Relaxed structures: I-42m Cu2ZnGeS4(001) on Fm-3m KBr(100)

4 cells of Cu2ZnGeS4(001) on 5 of KBr(100), with [100] along [01-3]; the film is strained by −1.7% and −1.7% in the plane and +2.2% along its normal. The learned potential PET-MAD placed the film on the substrate, for up to three pairs of terminations. DFT then relaxed up to 6 Å on each side of the interface, with the rest of the substrate held and the rest of the film rigid, and the same atoms of each slab alone.

The interface (30 Br, 40 Cu, 20 Ge, 30 K, 80 S and 20 Zn atoms), relaxed in r2SCAN+rVV10:
220
Lattice="4.6282 9.2563 0 -9.2563 4.6282 0 0 0 57.6" pbc="T T F"
K -2.313 2.314 6.635
Br -4.628 4.626 6.618
Br 0 4.626 6.618
K -6.941 6.942 6.635
K -2.313 6.942 6.635
K 2.315 6.942 6.635
Br -4.628 9.254 6.618
Br 0 9.254 6.618
Br 4.628 9.254 6.618
K -2.313 11.57 6.635
Br -2.319 2.313 9.899
K -9.245 4.636 9.889
K -4.617 4.636 9.889
K 0.012 4.636 9.889
Br -6.947 6.941 9.899
Br -2.319 6.941 9.899
Br 2.31 6.941 9.899
K -4.617 9.264 9.889
K 0.012 9.264 9.889
Br -2.319 11.569 9.899
Br 0 0 13.169
K -2.314 2.314 13.169
Br -4.628 4.628 13.169
Br 0 4.628 13.169
K -6.942 6.942 13.169
K -2.314 6.942 13.169
K 2.314 6.942 13.169
Br -4.628 9.256 13.169
Br 0 9.256 13.169
K -2.314 11.57 13.169
K 0 0 16.442
Br -2.314 2.314 16.442
K -4.628 4.628 16.442
K 0 4.628 16.442
Br -6.942 6.942 16.442
Br -2.314 6.942 16.442
Br 2.314 6.942 16.442
K -4.628 9.256 16.442
K 0 9.256 16.442
Br -2.314 11.57 16.442
K -2.294 2.312 19.729
Br -4.605 4.613 19.71
K -6.959 6.915 19.667
K 2.289 6.929 19.732
K -2.3 6.954 19.668
Br -4.654 9.258 19.706
K -2.314 11.564 19.669
Br -0.002 4.62 19.768
Br 4.592 9.229 19.755
Br 0.032 9.268 19.757
Br -2.256 6.917 22.831
Br -7.007 6.953 22.829
Br -2.316 11.564 22.835
K -4.641 4.689 22.965
K -4.621 9.184 22.953
Br -2.311 2.236 23.117
K -0.009 4.613 23.146
Br 2.3 6.988 23.125
K -0.104 9.3 23.094
K -4.533 13.819 23.088
Cu -1.483 2.24 25.425
Cu 1.458 6.944 25.427
Cu -5.82 4.565 26.085
Cu -3.475 9.238 26.088
S -0.633 0.432 26.287
S -1.726 4.219 26.286
S 1.694 4.964 26.284
S -6.353 6.577 26.316
S -2.938 7.227 26.316
S 0.598 8.749 26.289
S -4.082 11.234 26.284
S -0.576 11.828 26.287
Zn -3.454 3.424 27.645
Zn -8.132 5.776 27.648
Zn -1.157 8.028 27.649
Zn -5.832 10.383 27.642
Ge -0.016 4.59 27.682
Ge -4.645 6.902 27.749
Ge 2.298 9.218 27.675
Ge -2.329 11.53 27.693
S -2.884 1.65 29.049
S -7.51 3.981 29.047
S 2.856 7.528 29.047
S -1.775 9.825 29.048
S 0.529 2.897 29.057
S -4.085 5.184 29.077
S -0.557 6.282 29.059
S -5.201 8.622 29.075
Cu -1.18 2.271 30.393
Cu -5.811 4.584 30.399
Cu -2.322 5.747 30.378
Cu 1.155 6.906 30.393
Cu -6.963 8.058 30.378
Cu -3.475 9.22 30.398
Cu -0.02 10.371 30.373
Cu -4.636 12.69 30.374
S -0.544 0.555 31.719
S -5.172 2.869 31.719
S -1.799 3.993 31.718
S 1.77 5.184 31.719
S -6.427 6.307 31.718
S -2.858 7.498 31.719
S 0.515 8.621 31.718
S -4.113 10.935 31.718
Ge -3.484 3.428 33.087
Zn -0.014 4.586 33.087
Ge -8.112 5.742 33.087
Zn -4.642 6.9 33.087
Ge -1.17 8.056 33.087
Zn 2.3 9.214 33.087
Ge -5.798 10.37 33.087
Zn -2.328 11.528 33.087
S -2.925 1.74 34.457
S 0.581 2.8 34.457
S -7.554 4.054 34.457
S -4.047 5.114 34.457
S -0.611 6.368 34.457
S 2.895 7.429 34.457
S -5.239 8.682 34.457
S -1.733 9.743 34.457
Cu -1.173 2.275 35.789
Cu -5.802 4.589 35.789
Cu -2.33 5.744 35.789
Cu 1.141 6.903 35.789
Cu -6.958 8.058 35.789
Cu -3.487 9.217 35.789
Cu -0.016 10.372 35.789
Cu -4.644 12.686 35.789
S -0.642 0.522 37.123
S -5.27 2.836 37.123
S -1.701 4.027 37.123
S 1.672 5.15 37.123
S -6.329 6.341 37.123
S -2.956 7.464 37.123
S 0.613 8.655 37.123
S -4.015 10.969 37.123
Zn -3.485 3.429 38.492
Ge -0.013 4.585 38.492
Zn -8.113 5.743 38.492
Ge -4.641 6.899 38.492
Zn -1.171 8.057 38.492
Ge 2.301 9.213 38.492
Zn -5.799 10.371 38.492
Ge -2.327 11.527 38.492
S -2.89 1.643 39.861
S 0.546 2.897 39.861
S -7.518 3.957 39.861
S -4.082 5.211 39.861
S -0.576 6.272 39.861
S 2.86 7.525 39.861
S -5.204 8.586 39.861
S -1.768 9.839 39.861
Cu -1.173 2.273 41.194
Cu -5.801 4.587 41.194
Cu -2.33 5.746 41.194
Cu 1.141 6.901 41.194
Cu -6.959 8.06 41.194
Cu -3.487 9.215 41.194
Cu -0.016 10.374 41.194
Cu -4.645 12.688 41.194
S -0.544 0.555 42.528
S -5.172 2.869 42.528
S -1.799 3.993 42.528
S 1.77 5.184 42.528
S -6.427 6.307 42.528
S -2.858 7.498 42.528
S 0.515 8.621 42.528
S -4.113 10.935 42.528
Ge -3.484 3.428 43.897
Zn -0.014 4.586 43.897
Ge -8.112 5.742 43.897
Zn -4.642 6.9 43.897
Ge -1.17 8.056 43.897
Zn 2.3 9.214 43.897
Ge -5.798 10.37 43.897
Zn -2.328 11.528 43.897
S -2.925 1.74 45.266
S 0.581 2.8 45.266
S -7.554 4.054 45.266
S -4.047 5.114 45.266
S -0.611 6.368 45.266
S 2.895 7.429 45.266
S -5.239 8.682 45.266
S -1.733 9.743 45.266
Cu -1.174 2.277 46.589
Cu -5.802 4.591 46.589
Cu -2.333 5.747 46.619
Cu 1.14 6.905 46.589
Cu -6.961 8.061 46.619
Cu -3.488 9.219 46.589
Cu -0.019 10.375 46.619
Cu -4.647 12.689 46.619
S -0.633 0.543 47.927
S -5.261 2.858 47.927
S -1.698 4.012 47.927
S 1.681 5.172 47.927
S -6.326 6.326 47.927
S -2.947 7.486 47.927
S 0.616 8.64 47.927
S -4.012 10.954 47.927
Zn -3.479 3.43 49.347
Ge -0.008 4.586 49.296
Zn -8.107 5.744 49.347
Ge -4.636 6.9 49.296
Zn -1.164 8.058 49.347
Ge 2.307 9.214 49.296
Zn -5.793 10.372 49.347
Ge -2.322 11.528 49.296
S 0.772 3.008 50.697
S -3.856 5.322 50.697
S -0.779 6.165 50.696
S 3.086 7.636 50.697
S -5.408 8.479 50.696
S -1.542 9.95 50.697
S 1.535 10.793 50.696
S -3.094 13.108 50.696
Cu -1.159 2.266 50.985
Cu -5.787 4.58 50.985
Cu 1.156 6.894 50.985
Cu -3.473 9.209 50.985

The strained slab of I-42m Cu2ZnGeS4(001) alone (40 Cu, 20 Ge, 80 S and 20 Zn atoms), relaxed in r2SCAN+rVV10:
160
Lattice="4.6282 9.2563 0 -9.2563 4.6282 0 0 0 38.4" pbc="T T F"
Cu -1.175 2.272 6.699
Cu -5.803 4.586 6.699
Cu 1.139 6.901 6.699
Cu -3.489 9.215 6.699
S -1.747 4.263 6.987
S 1.715 4.91 6.987
S -6.375 6.577 6.987
S -2.913 7.224 6.987
S 0.567 8.892 6.987
S 4.029 9.538 6.987
S -4.061 11.206 6.987
S -0.599 11.852 6.987
Zn -3.487 3.428 8.35
Zn -8.115 5.742 8.35
Zn -1.173 8.056 8.35
Zn -5.801 10.37 8.35
Ge -0.016 4.585 8.4
Ge -4.644 6.899 8.4
Ge 2.298 9.213 8.4
Ge -2.33 11.527 8.4
S -2.88 1.657 9.766
S 0.536 2.884 9.766
S -7.508 3.971 9.766
S -4.092 5.198 9.766
S -0.566 6.285 9.766
S 2.85 7.513 9.766
S -5.194 8.599 9.766
S -1.778 9.827 9.766
Cu -1.171 2.268 11.105
Cu -5.799 4.582 11.105
Cu -2.328 5.739 11.084
Cu 1.143 6.896 11.105
Cu -6.956 8.053 11.084
Cu -3.485 9.21 11.105
Cu -0.014 10.367 11.084
Cu -4.642 12.682 11.084
S -0.544 0.549 12.427
S -5.173 2.863 12.427
S -1.799 3.986 12.427
S 1.77 5.177 12.427
S -6.427 6.3 12.427
S -2.858 7.491 12.427
S 0.515 8.614 12.427
S -4.113 10.929 12.427
Ge -3.485 3.421 13.796
Zn -0.014 4.579 13.796
Ge -8.113 5.736 13.796
Zn -4.642 6.893 13.796
Ge -1.17 8.05 13.796
Zn 2.3 9.207 13.796
Ge -5.799 10.364 13.796
Zn -2.328 11.521 13.796
S -2.926 1.734 15.165
S 0.581 2.794 15.165
S -7.554 4.048 15.165
S -4.047 5.108 15.165
S -0.612 6.362 15.165
S 2.895 7.422 15.165
S -5.24 8.676 15.165
S -1.733 9.736 15.165
Cu -1.174 2.268 16.497
Cu -5.802 4.582 16.497
Cu -2.33 5.737 16.498
Cu 1.14 6.896 16.497
Cu -6.959 8.052 16.498
Cu -3.488 9.21 16.497
Cu -0.016 10.366 16.498
Cu -4.644 12.68 16.498
S -0.642 0.515 17.831
S -5.27 2.829 17.831
S -1.701 4.02 17.832
S 1.672 5.143 17.831
S -6.33 6.334 17.832
S -2.956 7.457 17.831
S 0.613 8.648 17.832
S -4.016 10.962 17.832
Zn -3.485 3.422 19.2
Ge -0.013 4.579 19.2
Zn -8.113 5.736 19.2
Ge -4.641 6.893 19.2
Zn -1.171 8.05 19.2
Ge 2.301 9.207 19.2
Zn -5.799 10.364 19.2
Ge -2.328 11.521 19.2
S -2.89 1.637 20.57
S 0.545 2.891 20.57
S -7.518 3.951 20.57
S -4.083 5.205 20.57
S -0.576 6.265 20.57
S 2.86 7.519 20.57
S -5.204 8.579 20.57
S -1.769 9.833 20.57
Cu -1.173 2.266 21.903
Cu -5.802 4.58 21.903
Cu -2.331 5.739 21.902
Cu 1.141 6.894 21.903
Cu -6.959 8.053 21.902
Cu -3.487 9.209 21.903
Cu -0.017 10.367 21.902
Cu -4.645 12.681 21.902
S -0.544 0.549 23.236
S -5.173 2.863 23.236
S -1.799 3.986 23.236
S 1.77 5.177 23.236
S -6.427 6.3 23.236
S -2.858 7.491 23.236
S 0.515 8.614 23.236
S -4.113 10.929 23.236
Ge -3.485 3.421 24.605
Zn -0.014 4.579 24.605
Ge -8.113 5.736 24.605
Zn -4.642 6.893 24.605
Ge -1.17 8.05 24.605
Zn 2.3 9.207 24.605
Ge -5.799 10.364 24.605
Zn -2.328 11.521 24.605
S -2.926 1.734 25.974
S 0.581 2.794 25.975
S -7.554 4.048 25.974
S -4.047 5.108 25.975
S -0.612 6.362 25.974
S 2.895 7.422 25.975
S -5.24 8.676 25.974
S -1.733 9.736 25.975
Cu -1.174 2.27 27.297
Cu -5.802 4.584 27.297
Cu -2.334 5.74 27.328
Cu 1.14 6.898 27.297
Cu -6.962 8.054 27.328
Cu -3.488 9.212 27.297
Cu -0.019 10.368 27.328
Cu -4.648 12.683 27.328
S -0.633 0.537 28.635
S -5.261 2.851 28.635
S -1.698 4.005 28.635
S 1.681 5.165 28.635
S -6.326 6.319 28.635
S -2.947 7.479 28.635
S 0.616 8.633 28.635
S -4.012 10.947 28.635
Ge -0.008 4.58 30.005
Ge -4.636 6.894 30.005
Ge 2.306 9.208 30.005
Ge -2.322 11.522 30.005
Zn -3.479 3.423 30.055
Zn -8.107 5.737 30.055
Zn -1.165 8.051 30.055
Zn -5.793 10.365 30.055
S 0.772 3.001 31.405
S -3.856 5.315 31.405
S -0.78 6.159 31.404
S 3.086 7.63 31.405
S -5.408 8.473 31.404
S -1.542 9.944 31.405
S 1.534 10.787 31.404
S -3.094 13.101 31.404
Cu -1.159 2.26 31.694
Cu -5.787 4.574 31.694
Cu 1.155 6.888 31.694
Cu -3.473 9.202 31.694
